Relaxed point defects in Hf5Si4 (P41212)

Each is one defect in a periodic cell, named by the atoms that it adds and removes. Nearby atoms may have rearranged, and its site needn't be the most stable one. Unless it was free, the lattice is the bulk crystal's, which may come from another functional.

One interstitial Cl atom (ClHf40Si32), relaxed in r2SCAN with the lattice free:
73
Lattice="-7.0227 -7.0227 0 6.9845 0.0382 -12.9764 14.0173 -14.0173 -25.8845" pbc="T T T"
Hf 13.914 -18.505 -36.139
Hf 16.241 -16.213 -35.687
Hf 18.578 -13.911 -35.252
Hf 10.474 -19.896 -31.975
Si 12.577 -17.841 -31.587
Si 15.432 -15.041 -31.493
Hf 10.478 -16.462 -30.751
Hf 14.017 -12.96 -30.813
Si 16.095 -11.516 -30.076
Si 12.017 -14.434 -29.878
Si 14.36 -11.89 -28.345
Si 11.56 -16.115 -28.191
Hf 9.468 -17.509 -27.567
Hf 13.006 -14.013 -27.481
Si 7.994 -15.425 -26.876
Si 10.842 -12.618 -26.724
Hf 12.925 -10.467 -26.393
Hf 8.215 -19.803 -25.938
Hf 10.507 -15.072 -25.463
Si 8.356 -17.155 -25.132
Si 12.572 -12.981 -24.98
Hf 6.961 -14.991 -24.374
Hf 10.488 -11.506 -24.288
Si 11.883 -9.414 -23.665
Si 9.085 -13.637 -23.511
Hf 6.94 -11.52 -23.145
Hf 9.252 -9.23 -22.703
Hf 11.484 -6.903 -22.265
Si 6.54 -15.98 -21.977
Si 9.458 -11.902 -21.78
Hf 4.512 -17.52 -21.104
Hf 8.014 -13.98 -21.042
Si 5.934 -12.565 -20.362
Si 10.156 -8.398 -20.268
Hf 8.101 -10.5 -19.881
Hf 5.769 -15.243 -19.44
Hf 3.621 -13.247 -18.719
Si 5.711 -10.804 -18.579
Si 8.421 -8.005 -18.527
Hf 6.996 -5.904 -17.854
Hf 3.465 -9.48 -17.808
Si 4.888 -7.304 -17.064
Si 9.104 -4.583 -16.87
Hf 7.064 -9.419 -16.603
Hf 4.762 -11.756 -16.168
Hf 2.469 -14.083 -15.717
Si 4.524 -9.079 -15.279
Si 7.33 -4.877 -15.327
Hf 5.965 -6.992 -14.581
Hf 2.494 -10.522 -14.524
Si 1.008 -8.429 -13.921
Si 3.817 -5.586 -13.849
Hf 5.935 -3.458 -13.408
Hf 1.21 -12.798 -12.941
Hf 3.499 -8.045 -12.563
Si 1.371 -10.163 -12.122
Si 5.551 -5.949 -12.05
Hf -0.035 -8.015 -11.39
Hf 3.458 -4.463 -11.447
Si 4.901 -2.433 -10.692
Si 2.08 -6.65 -10.644
Si 2.374 -4.876 -9.101
Si -0.346 -9.092 -8.907
Hf -2.523 -10.515 -8.163
Hf 1.053 -6.984 -8.117
Si -1.048 -5.559 -7.444
Si 3.176 -1.246 -7.392
Hf 0.733 -3.336 -7.252
Hf -1.236 -8.232 -6.497
Cl 2.821 -4.174 -6.497
Hf 0.054 -2.495 -3.706
Hf -2.273 -4.727 -3.268
Hf -4.563 -7.04 -2.826
